Relaxed structures from a DFT study of Te on Rh's site at the top of the slip by 1/6[11-2] on (111) in Rh (Fm-3m)

They can include metastable forms and reference structures, such as a clean host or a free molecule. Learned potentials proposed many of the starting structures, and made any amorphous part.

A guest at one site (Rh119Te), relaxed in r2SCAN with the slip held:
120
Lattice="8.0634 -4.6554 0 0 9.3109 0 -0.5913 1.2104 22.0072" pbc="T T T"
Rh 5.377 -1.553 1.062
Rh 1.344 0.776 1.061
Rh 4.031 0.776 1.063
Rh 6.719 0.775 1.062
Rh -0.002 3.104 1.065
Rh 2.688 3.104 1.062
Rh 5.377 3.104 1.065
Rh 1.344 5.432 1.062
Rh 4.031 5.432 1.061
Rh 6.72 5.43 1.061
Rh -0.001 7.759 1.059
Rh 2.688 7.759 1.065
Rh 0 1.553 3.25
Rh 1.344 8.534 3.249
Rh 4.031 -0.777 3.251
Rh 6.718 -0.776 3.257
Rh 2.688 1.553 3.255
Rh 5.376 1.553 3.252
Rh 1.344 3.88 3.252
Rh 4.033 3.88 3.251
Rh 6.72 3.879 3.255
Rh 0 6.207 3.254
Rh 2.687 6.207 3.255
Rh 5.376 6.207 3.253
Rh 6.722 -2.332 5.449
Rh 2.688 0 5.441
Rh 5.386 -0.004 5.433
Rh 1.343 2.328 5.441
Rh 4.034 2.328 5.442
Rh 6.718 2.323 5.449
Rh 0.004 4.654 5.449
Rh 2.689 4.668 5.432
Rh 5.371 4.656 5.449
Rh 1.342 6.987 5.448
Rh 4.033 6.988 5.448
Rh -0.013 9.303 5.425
Rh 5.385 -1.555 7.638
Rh 1.321 0.764 7.594
Rh 4.05 0.764 7.613
Rh 6.726 0.772 7.64
Rh -0.002 3.106 7.638
Rh 2.685 3.127 7.611
Rh 5.377 3.104 7.643
Rh 1.346 5.44 7.637
Rh 4.032 5.437 7.638
Rh 6.715 5.426 7.636
Rh -0.006 7.756 7.637
Rh 2.689 7.757 7.639
Rh 4.048 -0.829 9.829
Rh 6.709 -0.775 9.836
Rh -0.023 1.559 9.834
Te 2.692 1.553 9.85
Rh 5.406 1.56 9.842
Rh 1.305 3.92 9.823
Rh 4.055 3.902 9.84
Rh 6.728 3.884 9.831
Rh -0.003 6.213 9.833
Rh 2.684 6.198 9.835
Rh 5.379 6.203 9.832
Rh 1.338 8.511 9.836
Rh 4.785 -1.896 12.125
Rh 7.464 -1.886 12.126
Rh 0.731 0.423 12.137
Rh 3.457 0.417 12.145
Rh 6.134 0.433 12.126
Rh 2.091 2.783 12.14
Rh 4.797 2.77 12.146
Rh 7.471 2.762 12.121
Rh 0.751 5.092 12.123
Rh 3.442 5.096 12.124
Rh 6.128 5.089 12.12
Rh 2.098 7.408 12.126
Rh 7.473 -3.441 14.308
Rh 3.437 -1.126 14.322
Rh 6.124 -1.118 14.308
Rh 2.096 1.211 14.309
Rh 4.788 1.212 14.318
Rh 7.471 1.212 14.307
Rh 0.745 3.539 14.32
Rh 3.443 3.538 14.317
Rh 6.135 3.543 14.315
Rh 2.094 5.863 14.307
Rh 4.785 5.864 14.307
Rh 0.757 8.193 14.308
Rh 6.128 -2.67 16.496
Rh 2.095 -0.341 16.499
Rh 4.785 -0.342 16.497
Rh 7.473 -0.342 16.495
Rh 0.753 1.986 16.499
Rh 3.44 1.986 16.496
Rh 6.129 1.987 16.5
Rh 2.097 4.315 16.498
Rh 4.785 4.315 16.5
Rh 7.471 4.314 16.495
Rh 0.752 6.642 16.496
Rh 3.44 6.642 16.495
Rh 4.783 -1.894 18.688
Rh 7.471 -1.893 18.689
Rh 0.752 0.434 18.688
Rh 3.441 0.434 18.689
Rh 6.13 0.433 18.688
Rh 2.097 2.762 18.688
Rh 4.783 2.763 18.689
Rh 7.472 2.763 18.688
Rh 0.752 5.09 18.689
Rh 3.441 5.091 18.688
Rh 6.128 5.09 18.688
Rh 2.096 7.417 18.69
Rh 7.471 -3.445 20.878
Rh 3.44 -1.117 20.88
Rh 6.129 -1.117 20.879
Rh 2.097 1.211 20.88
Rh 4.784 1.211 20.88
Rh 7.472 1.21 20.88
Rh 0.754 3.538 20.879
Rh 3.44 3.537 20.879
Rh 6.127 3.538 20.879
Rh 2.096 5.866 20.878
Rh 4.784 5.866 20.88
Rh 0.753 8.193 20.879

A guest at one site (Rh119Te), relaxed in r2SCAN with the slip held:
120
Lattice="8.0634 -4.6554 0 0 9.3109 0 -0.5913 1.2104 22.0072" pbc="T T T"
Rh 5.374 -1.551 1.062
Rh 1.343 0.776 1.058
Rh 4.032 0.777 1.056
Rh 6.72 0.776 1.06
Rh 0 3.104 1.056
Rh 2.689 3.104 1.056
Rh 5.378 3.104 1.063
Rh 1.344 5.431 1.062
Rh 4.032 5.431 1.06
Rh 6.719 5.431 1.055
Rh 0 7.758 1.055
Rh 2.687 7.758 1.056
Rh 4.04 -0.781 3.238
Rh 0 1.552 3.246
Rh 2.687 1.551 3.247
Rh 1.345 3.891 3.237
Rh 6.71 3.874 3.236
Rh 1.344 8.535 3.245
Rh 6.725 -0.777 3.253
Rh 5.372 1.548 3.254
Rh 4.027 3.878 3.255
Rh -0.001 6.211 3.254
Rh 2.69 6.211 3.253
Rh 5.378 6.205 3.254
Rh 6.719 -2.327 5.449
Rh 2.703 -0.009 5.42
Rh 5.383 -0.006 5.446
Rh 4.033 2.328 5.449
Rh 6.713 2.324 5.445
Rh 1.344 2.35 5.418
Rh 0.001 4.663 5.447
Rh 2.687 4.664 5.445
Rh 5.369 4.652 5.444
Rh 1.345 6.982 5.449
Rh 4.039 6.981 5.448
Rh -0.018 9.299 5.417
Rh 5.375 -1.549 7.648
Rh 6.72 0.775 7.646
Rh -0.019 3.134 7.647
Rh 2.702 3.133 7.649
Rh 5.376 3.104 7.643
Rh 1.346 5.43 7.648
Rh 4.03 5.431 7.647
Rh 6.682 5.43 7.64
Rh -0.019 7.728 7.642
Te 1.352 0.781 7.683
Rh 4.066 0.773 7.652
Rh 2.705 7.728 7.652
Rh 4.029 -0.774 9.846
Rh 6.708 -0.774 9.841
Rh 5.389 1.559 9.837
Rh 1.344 3.877 9.844
Rh 4.045 3.888 9.837
Rh 6.718 3.88 9.831
Rh -0.001 6.194 9.836
Rh 2.684 6.198 9.843
Rh 5.365 6.214 9.835
Rh -0.026 1.553 9.881
Rh 2.731 1.577 9.891
Rh 1.332 8.507 9.886
Rh 4.786 -1.892 12.122
Rh 7.47 -1.881 12.139
Rh 0.757 0.439 12.135
Rh 3.438 0.427 12.136
Rh 6.124 0.439 12.119
Rh 2.088 2.764 12.136
Rh 4.777 2.759 12.121
Rh 7.475 2.763 12.11
Rh 0.753 5.091 12.122
Rh 3.442 5.083 12.12
Rh 6.131 5.092 12.11
Rh 2.108 7.407 12.142
Rh 7.471 -3.446 14.305
Rh 3.442 -1.12 14.314
Rh 6.128 -1.116 14.303
Rh 2.097 1.21 14.31
Rh 4.785 1.211 14.305
Rh 7.471 1.212 14.3
Rh 0.751 3.541 14.313
Rh 3.442 3.539 14.305
Rh 6.128 3.539 14.299
Rh 2.098 5.866 14.304
Rh 4.786 5.864 14.299
Rh 0.75 8.192 14.305
Rh 6.127 -2.669 16.491
Rh 2.097 -0.342 16.494
Rh 4.785 -0.341 16.494
Rh 7.472 -0.34 16.493
Rh 0.753 1.986 16.493
Rh 3.442 1.988 16.492
Rh 6.129 1.987 16.49
Rh 2.096 4.314 16.493
Rh 4.785 4.314 16.491
Rh 7.471 4.313 16.49
Rh 0.752 6.641 16.493
Rh 3.44 6.64 16.493
Rh 4.785 -1.893 18.685
Rh 7.472 -1.893 18.683
Rh 0.752 0.435 18.683
Rh 3.44 0.435 18.685
Rh 6.129 0.435 18.685
Rh 2.096 2.761 18.684
Rh 4.784 2.762 18.685
Rh 7.472 2.762 18.684
Rh 0.753 5.091 18.684
Rh 3.441 5.09 18.685
Rh 6.128 5.089 18.683
Rh 2.096 7.417 18.685
Rh 7.473 -3.445 20.873
Rh 3.442 -1.118 20.875
Rh 6.127 -1.116 20.878
Rh 2.095 1.211 20.874
Rh 4.785 1.21 20.875
Rh 7.473 1.211 20.875
Rh 0.753 3.538 20.874
Rh 3.442 3.538 20.878
Rh 6.127 3.538 20.874
Rh 2.096 5.867 20.874
Rh 4.784 5.865 20.875
Rh 0.752 8.192 20.877

A guest at one site (Rh119Te), relaxed in r2SCAN with the slip held:
120
Lattice="8.0634 -4.6554 0 0 9.3109 0 -0.5913 1.2104 22.0072" pbc="T T T"
Rh 1.344 0.775 1.048
Rh 4.041 0.77 1.043
Rh -0.001 3.104 1.048
Rh 2.689 3.103 1.049
Rh 1.344 5.445 1.041
Rh 6.71 5.425 1.042
Rh 5.378 -1.556 1.059
Rh 6.725 0.775 1.06
Rh 5.373 3.1 1.059
Rh 4.027 5.431 1.059
Rh -0.002 7.764 1.059
Rh 2.69 7.764 1.06
Rh -0.021 1.54 3.217
Rh 2.707 1.541 3.219
Rh 1.344 3.904 3.217
Rh 4.04 -0.779 3.254
Rh 6.718 -0.775 3.253
Rh 5.383 1.547 3.254
Rh 4.034 3.88 3.253
Rh 6.712 3.876 3.253
Rh 0.001 6.216 3.253
Rh 2.687 6.215 3.253
Rh 5.368 6.202 3.253
Rh 1.344 8.533 3.254
Rh 6.684 -2.327 5.457
Rh 2.707 -0.03 5.459
Rh 5.375 0 5.457
Te 1.34 2.326 5.456
Rh 4.068 2.329 5.46
Rh 6.72 2.328 5.458
Rh -0.017 4.686 5.455
Rh 2.707 4.686 5.456
Rh 5.375 4.655 5.458
Rh 1.344 6.983 5.458
Rh 4.031 6.983 5.457
Rh -0.018 9.28 5.458
Rh 5.368 -1.545 7.656
Rh 1.344 0.752 7.696
Rh 4.034 0.776 7.659
Rh 6.712 0.778 7.658
Rh -0.018 3.114 7.695
Rh 2.705 3.114 7.689
Rh 5.384 3.109 7.657
Rh 1.344 5.434 7.657
Rh 4.039 5.435 7.657
Rh 6.718 5.431 7.657
Rh 0.001 7.75 7.657
Rh 2.687 7.752 7.659
Rh 4.026 -0.776 9.839
Rh 5.374 1.557 9.841
Rh 6.724 3.88 9.838
Rh -0.004 6.202 9.84
Rh 2.692 6.203 9.841
Rh 5.378 6.211 9.837
Rh 6.713 -0.767 9.86
Rh -0.006 1.549 9.855
Rh 2.69 1.551 9.852
Rh 1.344 3.881 9.851
Rh 4.039 3.885 9.858
Rh 1.349 8.523 9.862
Rh 4.786 -1.894 12.117
Rh 7.473 -1.892 12.126
Rh 0.754 0.434 12.127
Rh 3.442 0.433 12.124
Rh 6.126 0.434 12.119
Rh 2.096 2.762 12.122
Rh 4.785 2.763 12.124
Rh 7.472 2.763 12.117
Rh 0.753 5.091 12.124
Rh 3.44 5.09 12.125
Rh 6.128 5.091 12.116
Rh 2.094 7.416 12.119
Rh 7.47 -3.446 14.302
Rh 3.44 -1.118 14.298
Rh 6.127 -1.117 14.301
Rh 2.097 1.21 14.302
Rh 4.785 1.211 14.301
Rh 7.471 1.21 14.298
Rh 0.754 3.538 14.301
Rh 3.441 3.539 14.301
Rh 6.129 3.539 14.3
Rh 2.097 5.866 14.3
Rh 4.785 5.866 14.3
Rh 0.753 8.193 14.302
Rh 6.128 -2.669 16.488
Rh 2.096 -0.342 16.489
Rh 4.785 -0.341 16.489
Rh 7.473 -0.341 16.488
Rh 0.752 1.986 16.487
Rh 3.44 1.987 16.49
Rh 6.129 1.986 16.488
Rh 2.096 4.314 16.489
Rh 4.784 4.314 16.489
Rh 7.472 4.314 16.489
Rh 0.752 6.643 16.488
Rh 3.44 6.642 16.488
Rh 4.784 -1.894 18.679
Rh 7.472 -1.894 18.678
Rh 0.753 0.433 18.682
Rh 3.442 0.434 18.68
Rh 6.127 0.435 18.682
Rh 2.096 2.762 18.678
Rh 4.786 2.761 18.68
Rh 7.473 2.763 18.68
Rh 0.753 5.09 18.679
Rh 3.442 5.091 18.682
Rh 6.126 5.09 18.679
Rh 2.096 7.419 18.679
Rh 7.472 -3.446 20.867
Rh 3.44 -1.118 20.873
Rh 6.128 -1.117 20.868
Rh 2.097 1.21 20.868
Rh 4.784 1.211 20.875
Rh 7.472 1.211 20.868
Rh 0.753 3.539 20.871
Rh 3.44 3.539 20.868
Rh 6.128 3.538 20.873
Rh 2.097 5.866 20.868
Rh 4.785 5.866 20.875
Rh 0.752 8.193 20.875

A guest at one site (Rh119Te), relaxed in r2SCAN with the slip held:
120
Lattice="8.0634 -4.6554 0 0 9.3109 0 -0.5913 1.2104 22.0072" pbc="T T T"
Rh 1.324 0.764 1.023
Rh 4.05 0.764 1.023
Rh 2.688 3.128 1.022
Rh 5.384 -1.555 1.058
Rh 6.727 0.77 1.058
Rh -0.001 3.104 1.057
Rh 5.377 3.104 1.059
Rh 1.345 5.44 1.057
Rh 4.03 5.439 1.057
Rh 6.712 5.427 1.058
Rh -0.007 7.756 1.058
Rh 2.688 7.757 1.058
Rh 4.049 -0.806 3.264
Rh 6.719 -0.776 3.262
Rh -0.037 1.552 3.26
Te 2.688 1.554 3.26
Rh 5.413 1.552 3.263
Rh 1.325 3.909 3.259
Rh 4.05 3.91 3.261
Rh 6.72 3.879 3.262
Rh 0.001 6.208 3.262
Rh 2.688 6.207 3.262
Rh 5.375 6.206 3.262
Rh 1.326 8.504 3.261
Rh 6.713 -2.323 5.466
Rh 2.689 -0.025 5.502
Rh 5.376 -0.001 5.467
Rh 1.326 2.339 5.501
Rh 4.05 2.338 5.503
Rh 6.726 2.333 5.467
Rh -0.009 4.659 5.466
Rh 2.687 4.657 5.465
Rh 5.383 4.659 5.467
Rh 1.345 6.977 5.467
Rh 4.031 6.975 5.467
Rh -0.002 9.311 5.466
Rh 5.371 -1.551 7.657
Rh 1.345 0.777 7.667
Rh 4.032 0.775 7.668
Rh 6.716 0.78 7.657
Rh -0.012 3.109 7.673
Rh 2.687 3.105 7.667
Rh 5.389 3.111 7.675
Rh 1.342 5.427 7.656
Rh 4.033 5.426 7.657
Rh 6.722 5.436 7.657
Rh 2.687 7.745 7.676
Rh 0.005 7.76 7.657
Rh 4.032 -0.777 9.844
Rh 6.72 -0.776 9.837
Rh -0.001 1.55 9.844
Rh 2.689 1.552 9.842
Rh 5.376 1.552 9.844
Rh 1.344 3.88 9.843
Rh 4.032 3.881 9.846
Rh 6.718 3.88 9.836
Rh 0 6.207 9.84
Rh 2.688 6.207 9.838
Rh 5.376 6.208 9.84
Rh 1.342 8.535 9.846
Rh 4.785 -1.893 12.118
Rh 7.471 -1.892 12.118
Rh 0.751 0.434 12.119
Rh 3.44 0.434 12.118
Rh 6.13 0.434 12.116
Rh 2.096 2.761 12.116
Rh 4.785 2.763 12.117
Rh 7.472 2.763 12.115
Rh 0.753 5.091 12.118
Rh 3.44 5.091 12.116
Rh 6.129 5.089 12.116
Rh 2.097 7.417 12.119
Rh 7.471 -3.445 14.297
Rh 3.44 -1.118 14.298
Rh 6.129 -1.117 14.298
Rh 2.096 1.21 14.296
Rh 4.784 1.21 14.297
Rh 7.472 1.211 14.297
Rh 0.754 3.539 14.296
Rh 3.439 3.538 14.295
Rh 6.128 3.538 14.297
Rh 2.097 5.866 14.296
Rh 4.785 5.866 14.297
Rh 0.753 8.193 14.298
Rh 6.128 -2.67 16.484
Rh 2.097 -0.343 16.486
Rh 4.786 -0.341 16.484
Rh 7.47 -0.341 16.486
Rh 0.753 1.986 16.483
Rh 3.439 1.986 16.483
Rh 6.129 1.986 16.484
Rh 2.097 4.314 16.483
Rh 4.785 4.314 16.486
Rh 7.471 4.314 16.483
Rh 0.753 6.643 16.484
Rh 3.44 6.643 16.483
Rh 4.784 -1.893 18.678
Rh 7.471 -1.893 18.673
Rh 0.752 0.433 18.672
Rh 3.44 0.434 18.672
Rh 6.129 0.435 18.68
Rh 2.096 2.763 18.674
Rh 4.785 2.763 18.673
Rh 7.472 2.762 18.678
Rh 0.752 5.09 18.673
Rh 3.441 5.091 18.672
Rh 6.129 5.09 18.679
Rh 2.097 7.418 18.679
Rh 7.461 -3.451 20.854
Rh 3.443 -1.113 20.872
Rh 6.131 -1.122 20.872
Rh 2.097 1.211 20.861
Rh 4.795 1.206 20.854
Rh 7.477 1.209 20.872
Rh 0.752 3.539 20.861
Rh 3.441 3.538 20.861
Rh 6.125 3.534 20.872
Rh 2.097 5.878 20.853
Rh 4.779 5.864 20.872
Rh 0.75 8.198 20.872

A guest at one site (Rh119Te), relaxed in r2SCAN with the slip held:
120
Lattice="8.0634 -4.6554 0 0 9.3109 0 -0.5913 1.2104 22.0072" pbc="T T T"
Rh 5.375 -1.552 1.067
Te 1.343 0.774 1.066
Rh 4.067 0.776 1.069
Rh 6.721 0.776 1.066
Rh -0.018 3.134 1.065
Rh 2.705 3.133 1.066
Rh 5.376 3.104 1.067
Rh 1.344 5.432 1.066
Rh 4.031 5.431 1.066
Rh 6.683 5.432 1.066
Rh -0.018 7.729 1.067
Rh 2.706 7.729 1.069
Rh 4.033 -0.777 3.271
Rh 6.71 -0.773 3.27
Rh -0.018 1.563 3.305
Rh 2.709 1.564 3.306
Rh 5.383 1.557 3.271
Rh 1.343 3.881 3.27
Rh 4.039 3.882 3.271
Rh 6.718 3.879 3.271
Rh 0.001 6.199 3.27
Rh 2.687 6.198 3.271
Rh 5.368 6.213 3.27
Rh 1.344 8.511 3.307
Rh 6.71 -2.323 5.482
Rh 2.689 -0.001 5.476
Rh 5.373 0.004 5.465
Rh 1.344 2.328 5.476
Rh 4.041 2.334 5.483
Rh 6.725 2.329 5.465
Rh -0.002 4.651 5.464
Rh 2.69 4.651 5.465
Rh 5.379 4.659 5.465
Rh 1.344 6.97 5.483
Rh 4.026 6.984 5.465
Rh -0.001 9.311 5.476
Rh 5.376 -1.552 7.654
Rh 1.345 0.776 7.658
Rh 4.033 0.776 7.661
Rh 6.719 0.776 7.657
Rh 0 3.105 7.66
Rh 2.689 3.105 7.662
Rh 5.375 3.103 7.654
Rh 1.344 5.431 7.655
Rh 4.031 5.431 7.656
Rh 6.719 5.431 7.661
Rh -0.001 7.758 7.661
Rh 2.688 7.758 7.66
Rh 4.032 -0.778 9.836
Rh 6.719 -0.776 9.838
Rh 0.002 1.552 9.837
Rh 2.688 1.552 9.838
Rh 5.375 1.553 9.838
Rh 1.342 3.88 9.835
Rh 4.033 3.88 9.838
Rh 6.719 3.88 9.836
Rh 0.001 6.206 9.839
Rh 2.688 6.207 9.838
Rh 5.375 6.208 9.837
Rh 1.344 8.535 9.837
Rh 4.785 -1.893 12.113
Rh 7.472 -1.894 12.112
Rh 0.751 0.435 12.111
Rh 3.44 0.436 12.115
Rh 6.129 0.434 12.113
Rh 2.097 2.761 12.113
Rh 4.784 2.762 12.114
Rh 7.472 2.762 12.113
Rh 0.753 5.09 12.113
Rh 3.44 5.09 12.112
Rh 6.128 5.09 12.113
Rh 2.097 7.418 12.113
Rh 7.472 -3.446 14.291
Rh 3.441 -1.118 14.292
Rh 6.126 -1.116 14.295
Rh 2.096 1.211 14.292
Rh 4.786 1.21 14.292
Rh 7.473 1.211 14.292
Rh 0.753 3.538 14.29
Rh 3.443 3.54 14.295
Rh 6.127 3.538 14.291
Rh 2.096 5.867 14.291
Rh 4.783 5.865 14.292
Rh 0.752 8.192 14.295
Rh 6.128 -2.669 16.477
Rh 2.096 -0.342 16.477
Rh 4.784 -0.341 16.484
Rh 7.472 -0.341 16.477
Rh 0.752 1.986 16.479
Rh 3.44 1.987 16.477
Rh 6.128 1.986 16.482
Rh 2.097 4.315 16.477
Rh 4.784 4.314 16.484
Rh 7.472 4.313 16.476
Rh 0.753 6.641 16.483
Rh 3.44 6.642 16.482
Rh 4.788 -1.897 18.677
Rh 7.471 -1.893 18.666
Rh 0.752 0.434 18.666
Rh 3.451 0.429 18.659
Rh 6.134 0.434 18.677
Rh 2.097 2.761 18.666
Rh 4.782 2.758 18.677
Rh 7.47 2.767 18.677
Rh 0.753 5.104 18.658
Rh 3.435 5.089 18.676
Rh 6.117 5.083 18.658
Rh 2.099 7.423 18.677
Rh 7.453 -3.456 20.835
Rh 2.115 1.201 20.836
Rh 0.753 3.563 20.835
Rh 3.449 -1.121 20.871
Rh 6.127 -1.117 20.87
Rh 4.792 1.205 20.871
Rh 7.473 1.219 20.87
Rh 3.442 3.538 20.871
Rh 6.12 3.535 20.87
Rh 2.095 5.873 20.87
Rh 4.777 5.86 20.87
Rh 0.753 8.192 20.871
